Relaxed structures: CoSi4

One point defect at a time was put into CoSi4: Si vacancy (site 2 of 3); Si vacancy (site 3 of 3); Co vacancy. The perfect cell has 30 atoms. Its lattice was held, and the atoms relaxed.

CoSi4 (P3121), relaxed in optPBE-vdW (VASP):
{"group": "P3_121", "cell": {"a": 5.79, "c": 7.331}, "sites": [["Co", "3b", 0, 0.6869, "1/6"], ["Si", "3a", 0, 0.391, "2/3"], ["Si", "3a", 0, 0.941, "2/3"], ["Si", "6c", 0.23, 0.7471, 0.888]]}

CoSi4 (P3121), relaxed in LDA (CP2K):
{"group": "P3_121", "cell": {"a": 5.646, "c": 7.186}, "sites": [["Co", "3a", 0, 0.3098, "2/3"], ["Si", "3b", 0, 0.0661, "1/6"], ["Si", "3b", 0, 0.6105, "1/6"], ["Si", "6c", 0.2327, 0.4858, 0.9424]]}

A neutral Si vacancy (site 2 of 3) in CoSi4 (P3121), 30-atom cell, relaxed in r2SCAN (our DFT code):
{"group": "C2", "cell": {"a": 9.894, "b": 5.713, "c": 14.487, "beta": 90.0}, "sites": [["Co", "4c", 0.0063, 0.6866, 0.7493], ["Co", "4c", 0.1551, 0.1513, 0.417], ["Co", "4c", 0.1701, 0.1383, 0.9123], ["Si", "2a", 0, 0.9763, 0], ["Si", "2b", 0, 0.3875, 0.5], ["Si", "2b", 0, 0.9383, 0.5], ["Si", "4c", 0.0152, 0.033, 0.167], ["Si", "4c", 0.029, 0.0234, 0.6655], ["Si", "4c", 0.1074, 0.6687, 0.1085], ["Si", "4c", 0.1165, 0.3558, 0.2789], ["Si", "4c", 0.1179, 0.6302, 0.6101], ["Si", "4c", 0.1326, 0.3662, 0.7839], ["Si", "4c", 0.1951, 0.7986, 0.3323], ["Si", "4c", 0.2079, 0.7959, 0.8329], ["Si", "4c", 0.2413, 0.0056, 0.5565], ["Si", "4c", 0.2479, 0.5017, 0.9492]]}

A neutral Si vacancy (site 2 of 3) in CoSi4 (P3121), 30-atom cell, relaxed in PBEsol (our DFT code):
{"group": "C2", "cell": {"a": 9.83, "b": 5.675, "c": 14.471, "beta": 90.0}, "sites": [["Co", "4c", 0.0045, 0.692, 0.2493], ["Co", "4c", 0.154, 0.1515, 0.917], ["Co", "4c", 0.1638, 0.1375, 0.4128], ["Si", "2a", 0, 0.3853, 0], ["Si", "2a", 0, 0.9275, 0], ["Si", "2b", 0, 0.9503, 0.5], ["Si", "4c", 0.0294, 0.0393, 0.665], ["Si", "4c", 0.0353, 0.0344, 0.1667], ["Si", "4c", 0.1101, 0.6528, 0.6101], ["Si", "4c", 0.118, 0.629, 0.1123], ["Si", "4c", 0.1211, 0.3629, 0.7813], ["Si", "4c", 0.1298, 0.3644, 0.2841], ["Si", "4c", 0.1936, 0.8031, 0.8324], ["Si", "4c", 0.2031, 0.799, 0.3325], ["Si", "4c", 0.2435, 0.0078, 0.0542], ["Si", "4c", 0.2466, 0.501, 0.4501]]}

A neutral Si vacancy (site 2 of 3) in CoSi4 (P3121), 30-atom cell, relaxed in optPBE-vdW (VASP):
{"group": "C2", "cell": {"a": 10.029, "b": 5.79, "c": 14.661, "beta": 90.0}, "sites": [["Co", "4c", 0.007, 0.6837, 0.2492], ["Co", "4c", 0.1557, 0.1509, 0.917], ["Co", "4c", 0.1706, 0.1412, 0.4123], ["Si", "2a", 0, 0.385, 0], ["Si", "2a", 0, 0.9345, 0], ["Si", "2b", 0, 0.9824, 0.5], ["Si", "4c", 0.015, 0.0342, 0.6677], ["Si", "4c", 0.0302, 0.0233, 0.1652], ["Si", "4c", 0.1054, 0.6702, 0.6077], ["Si", "4c", 0.1172, 0.6259, 0.1101], ["Si", "4c", 0.1185, 0.3543, 0.7782], ["Si", "4c", 0.1358, 0.3662, 0.283], ["Si", "4c", 0.1934, 0.7979, 0.8326], ["Si", "4c", 0.2073, 0.7962, 0.3336], ["Si", "4c", 0.2421, 0.0071, 0.0565], ["Si", "4c", 0.2427, 0.5043, 0.4509]]}

A neutral Si vacancy (site 2 of 3) in CoSi4 (P3121), 30-atom cell, relaxed in LDA (CP2K):
{"group": "C2", "cell": {"a": 9.778, "b": 5.646, "c": 14.372, "beta": 90.0}, "sites": [["Co", "4c", 0.0061, 0.3114, 0.7505], ["Co", "4c", 0.1542, 0.8494, 0.083], ["Co", "4c", 0.1679, 0.8615, 0.5875], ["Si", "2a", 0, 0.07, 0], ["Si", "2a", 0, 0.6142, 0], ["Si", "2b", 0, 0.0296, 0.5], ["Si", "4c", 0.0221, 0.9629, 0.3336], ["Si", "4c", 0.0336, 0.9706, 0.8339], ["Si", "4c", 0.1071, 0.3397, 0.391], ["Si", "4c", 0.1184, 0.3734, 0.8882], ["Si", "4c", 0.1196, 0.6401, 0.2195], ["Si", "4c", 0.1332, 0.6342, 0.716], ["Si", "4c", 0.1935, 0.2, 0.1675], ["Si", "4c", 0.2063, 0.2026, 0.6671], ["Si", "4c", 0.2433, 0.4978, 0.5488], ["Si", "4c", 0.2435, 0.9932, 0.9454]]}

A neutral Si vacancy (site 3 of 3) in CoSi4 (P3121), 30-atom cell, relaxed in r2SCAN (our DFT code):
29
Lattice="5.7125 0 0 -2.8563 4.9472 0 0 0 14.4873" pbc="T T T"
Si 2.092 1.14 0.417
Si 5.551 0.218 1.215
Si 3.981 2.957 1.187
Si 0.802 3.677 2.001
Co -1.087 4.91 2.402
Si 3.648 1.177 2.794
Si 2.715 4.627 3.641
Si 1.102 1.941 3.66
Si -0.8 3.735 4.48
Co 4.756 1.47 4.706
Si 2.863 2.573 5.321
Si 0.309 0.187 6.063
Si 0.64 4.927 6.119
Co 2.157 3.508 7.283
Si 1.995 1.277 7.564
Si -0.132 0.404 8.458
Si 3.892 3.029 8.65
Si 0.734 3.602 9.041
Co 1.801 0.006 9.677
Si 3.676 1.178 10.079
Si 1.131 1.984 10.827
Si 2.734 4.678 10.864
Si -0.736 3.794 11.663
Co -0.878 1.541 12.075
Si 2.821 2.571 12.443
Si 3.467 0.002 13.29
Si -2.548 4.938 13.284
Si -0.038 2.371 14.07
Co 1.963 3.381 14.46

A neutral Si vacancy (site 3 of 3) in CoSi4 (P3121), 30-atom cell, relaxed in PBEsol (our DFT code):
29
Lattice="5.6753 0 0 -2.8376 4.915 0 0 0 14.4714" pbc="T T T"
Si 2.095 1.138 0.442
Si 5.472 0.291 1.206
Si 3.934 2.966 1.193
Si 0.775 3.639 1.979
Co -1.104 4.88 2.404
Si 3.597 1.191 2.824
Si 2.641 4.526 3.629
Si 1.081 1.898 3.658
Si -0.776 3.719 4.463
Co 4.738 1.45 4.713
Si 2.843 2.536 5.328
Si 0.411 0.19 6.031
Si 0.685 4.894 6.121
Co 2.17 3.503 7.272
Si 2.042 1.274 7.604
Si -0.163 0.506 8.412
Si 3.92 2.964 8.604
Si 0.751 3.603 9.029
Co 1.756 0 9.655
Si 3.591 1.192 10.129
Si 1.099 1.95 10.816
Si 2.64 4.574 10.817
Si -0.731 3.765 11.623
Co -0.868 1.513 12.06
Si 2.79 2.524 12.467
Si -2.459 4.9 13.256
Si 0.627 4.914 13.273
Si -0.053 2.374 14.035
Co 1.952 3.375 14.447

A neutral Si vacancy (site 3 of 3) in CoSi4 (P3121), 30-atom cell, relaxed in optPBE-vdW (VASP):
29
Lattice="5.7903 0 0 -2.8951 5.0145 0 0 0 14.6612" pbc="T T T"
Si 2.131 1.151 0.418
Si 5.616 0.234 1.244
Si 4.027 3.01 1.203
Si 0.815 3.713 2.029
Co -1.093 4.979 2.433
Si 3.7 1.212 2.823
Si 1.115 1.96 3.699
Si 2.754 4.674 3.697
Si -0.796 3.791 4.54
Co 4.818 1.494 4.769
Si 2.888 2.608 5.367
Si 0.314 0.217 6.157
Si 0.653 4.979 6.195
Co 2.188 3.539 7.366
Si 2.039 1.266 7.66
Si -0.154 0.4 8.581
Si 3.961 3.056 8.733
Si 0.694 3.581 9.097
Co 1.831 0.01 9.791
Si 3.735 1.197 10.195
Si 1.141 2.018 10.949
Si 2.782 4.745 11.017
Si -0.715 3.862 11.797
Co -0.893 1.581 12.222
Si 2.84 2.614 12.583
Si 0.325 0.006 13.458
Si 3.524 0.014 13.451
Si -0.056 2.427 14.239
Co 1.984 3.428 14.635

A neutral Si vacancy (site 3 of 3) in CoSi4 (P3121), 30-atom cell, relaxed in LDA (CP2K):
29
Lattice="5.6456 0 0 -2.8228 4.8892 0 0 0 14.3715" pbc="T T T"
Si 2.086 1.132 0.435
Si 5.458 0.263 1.203
Si 3.922 2.938 1.184
Si 0.776 3.619 1.969
Co -1.089 4.852 2.387
Si 3.582 1.182 2.799
Si 1.081 1.901 3.631
Si 2.65 4.525 3.61
Si -0.774 3.696 4.44
Co 4.709 1.445 4.679
Si 2.826 2.527 5.286
Si 0.371 0.203 6.008
Si 0.66 4.858 6.078
Co 2.15 3.476 7.22
Si 2.014 1.261 7.538
Si -0.153 0.459 8.374
Si 3.889 2.957 8.546
Si 0.715 3.55 8.938
Co 1.759 0.005 9.591
Si 3.594 1.18 10.038
Si 1.108 1.959 10.74
Si 2.658 4.584 10.76
Si -0.714 3.751 11.545
Co -0.864 1.517 11.978
Si 2.777 2.519 12.372
Si 3.436 0.004 13.184
Si -2.472 4.88 13.171
Si -0.052 2.364 13.942
Co 1.94 3.353 14.347

A neutral Co vacancy in CoSi4 (P3121), 30-atom cell, relaxed in r2SCAN (our DFT code):
{"group": "C2", "cell": {"a": 9.894, "b": 5.713, "c": 14.487, "beta": 90.0}, "sites": [["Co", "2b", 0, 0.6958, 0.5], ["Co", "4c", 0.1538, 0.1533, 0.1683], ["Co", "4c", 0.1553, 0.163, 0.6638], ["Si", "4c", 0.0005, 0.396, 0.7484], ["Si", "4c", 0.0011, 0.9659, 0.0796], ["Si", "4c", 0.0013, 0.9472, 0.7469], ["Si", "4c", 0.0301, 0.0379, 0.4177], ["Si", "4c", 0.1149, 0.3844, 0.033], ["Si", "4c", 0.1152, 0.6437, 0.3608], ["Si", "4c", 0.1202, 0.6429, 0.8544], ["Si", "4c", 0.125, 0.364, 0.5255], ["Si", "4c", 0.1941, 0.8107, 0.5824], ["Si", "4c", 0.2265, 0.7804, 0.0851], ["Si", "4c", 0.2409, 0.0147, 0.3081], ["Si", "4c", 0.2456, 0.0021, 0.7954]]}

A neutral Co vacancy in CoSi4 (P3121), 30-atom cell, relaxed in PBEsol (our DFT code):
{"group": "C2", "cell": {"a": 9.83, "b": 5.675, "c": 14.471, "beta": 90.0}, "sites": [["Co", "2a", 0, 0.6934, 0], ["Co", "4c", 0.1516, 0.1485, 0.6659], ["Co", "4c", 0.1537, 0.1566, 0.1652], ["Si", "4c", 0, 0.9284, 0.752], ["Si", "4c", 0.0012, 0.3884, 0.2507], ["Si", "4c", 0.0263, 0.0081, 0.42], ["Si", "4c", 0.0361, 0.0391, 0.9173], ["Si", "4c", 0.1162, 0.6336, 0.8622], ["Si", "4c", 0.1167, 0.3923, 0.5337], ["Si", "4c", 0.1193, 0.6365, 0.3623], ["Si", "4c", 0.1273, 0.3623, 0.028], ["Si", "4c", 0.1928, 0.8075, 0.0832], ["Si", "4c", 0.215, 0.793, 0.5837], ["Si", "4c", 0.2444, 0.0113, 0.8035], ["Si", "4c", 0.2457, 0.0018, 0.2981]]}

A neutral Co vacancy in CoSi4 (P3121), 30-atom cell, relaxed in optPBE-vdW (VASP):
{"group": "C2", "cell": {"a": 10.029, "b": 5.79, "c": 14.661, "beta": 90.0}, "sites": [["Co", "2a", 0, 0.6976, 0], ["Co", "4c", 0.1545, 0.1553, 0.6688], ["Co", "4c", 0.1561, 0.1659, 0.1634], ["Si", "4c", 0.001, 0.3972, 0.2489], ["Si", "4c", 0.0014, 0.9476, 0.2466], ["Si", "4c", 0.0096, 0.9524, 0.579], ["Si", "4c", 0.0314, 0.0424, 0.9178], ["Si", "4c", 0.1131, 0.6445, 0.8604], ["Si", "4c", 0.1142, 0.3817, 0.5328], ["Si", "4c", 0.1199, 0.6421, 0.3553], ["Si", "4c", 0.1268, 0.3672, 0.0255], ["Si", "4c", 0.1933, 0.8141, 0.0821], ["Si", "4c", 0.2295, 0.7719, 0.5844], ["Si", "4c", 0.2416, 0.0195, 0.8086], ["Si", "4c", 0.246, 0.0036, 0.2939]]}

A neutral Co vacancy in CoSi4 (P3121), 30-atom cell, relaxed in LDA (CP2K):
{"group": "C2", "cell": {"a": 9.778, "b": 5.646, "c": 14.372, "beta": 90.0}, "sites": [["Co", "2a", 0, 0.3055, 0], ["Co", "4c", 0.1533, 0.8496, 0.3331], ["Co", "4c", 0.1541, 0.841, 0.8353], ["Si", "4c", 0.0002, 0.0647, 0.2471], ["Si", "4c", 0.0006, 0.6086, 0.75], ["Si", "4c", 0.0147, 0.0097, 0.5801], ["Si", "4c", 0.0344, 0.9606, 0.0823], ["Si", "4c", 0.1159, 0.3639, 0.1381], ["Si", "4c", 0.1162, 0.6085, 0.4663], ["Si", "4c", 0.1192, 0.3634, 0.6399], ["Si", "4c", 0.1273, 0.6362, 0.9727], ["Si", "4c", 0.1933, 0.1913, 0.9171], ["Si", "4c", 0.2197, 0.2116, 0.4158], ["Si", "4c", 0.2443, 0.9866, 0.195], ["Si", "4c", 0.2452, 0.9973, 0.7028]]}
